Relaxed structures: Hg0.125Zn0.875S0.125Se0.875/ZnS0.125Se0.875 on GaAs(001)

Each layer is strained to the substrate's lattice, and an alloy is one quasirandom cell.

A superlattice of the two layers (Hg3S7Se41Zn45), relaxed in r2SCAN:
96
Lattice="7.9917 0 0 0 7.9917 0 0 0 33.7988" pbc="T T T"
Zn 3.92 0.073 0.742
Zn 3.972 3.915 0.676
Zn 0.013 3.974 0.731
Hg 0.031 0.004 0.803
Se 2.004 3.968 2.137
Se 5.979 3.974 2.117
S 2.125 0.024 2.244
Se 5.845 0.019 2.248
Zn 2.023 6.031 3.482
Zn 2.01 1.958 3.56
Zn 5.977 2.028 3.615
Zn 5.964 5.962 3.56
Se 0.027 6 4.908
Se 0.012 1.987 5
Se 3.977 2.002 5.016
Se 3.96 5.985 4.952
Zn 0.031 4.029 6.372
Zn 3.962 4.018 6.375
Zn 0.026 7.953 6.398
Zn 3.965 7.965 6.384
Se 5.978 4.128 7.722
Se 5.98 7.843 7.748
Se 2.014 4.011 7.831
Se 2.006 7.974 7.863
Zn 2.025 2.015 9.238
Hg 5.947 1.993 9.25
Zn 2.08 5.973 9.301
Zn 5.896 5.976 9.324
Se 7.988 5.879 10.601
Se 0.118 2.099 10.727
S 3.978 6.001 10.721
Se 3.859 1.981 10.843
Zn 3.972 4.083 12.113
Zn 0.016 4.029 12.179
Hg 0.055 7.941 12.224
Zn 3.909 7.897 12.162
Se 2.011 4.034 13.585
Se 5.977 4.017 13.554
Se 5.851 7.969 13.649
S 2.136 7.957 13.688
Zn 2.032 1.96 14.925
Zn 5.964 2.017 14.986
Zn 2.019 6.032 15.002
Zn 5.975 5.975 15.04
Se 0.023 1.977 16.341
Se 3.978 1.998 16.407
Se 0.017 6.015 16.411
Se 3.983 5.994 16.449
Zn 0.077 0.028 17.839
Zn 3.951 0.013 17.844
Zn 0.022 3.97 17.765
Zn 3.982 3.982 17.812
S 2.016 0.028 19.191
Se 6.004 0.027 19.185
Se 1.996 3.985 19.209
Se 6.004 3.98 19.181
Zn 2.016 6.072 20.509
Zn 2.066 1.942 20.576
Zn 5.944 2.003 20.622
Zn 6.012 6.002 20.554
Se 0.02 1.998 21.943
S 3.994 1.996 21.943
Se 0.027 6.011 21.938
Se 4 6.007 21.939
Zn 0.011 0.01 23.347
Zn 4.006 0.067 23.293
Zn 3.997 3.941 23.285
Zn 0.017 4.003 23.337
Se 2.018 0.015 24.727
Se 5.993 0.012 24.724
Se 2.019 3.998 24.733
Se 5.992 3.995 24.732
Zn 1.998 2.004 26.142
Zn 6.007 1.991 26.149
Zn 2.008 6.006 26.134
Zn 6.004 6.012 26.141
Se 3.995 1.978 27.542
Se 3.998 6.023 27.543
Se 0.011 1.988 27.565
Se 0.015 6.013 27.568
Zn 4 4.001 28.893
Zn 0.07 0.014 29.018
Zn 3.936 0.004 28.995
Zn 7.986 3.992 28.961
Se 2.03 3.986 30.318
Se 5.957 3.979 30.338
S 2.016 0.01 30.358
Se 5.981 0.005 30.354
Zn 2.078 1.957 31.705
Zn 2.029 6.036 31.662
Zn 5.953 5.984 31.733
Zn 5.888 1.99 31.776
Se 0.008 2.085 33.01
Se 0.016 5.893 33.034
S 3.962 1.971 33.135
Se 3.966 6.012 33.162
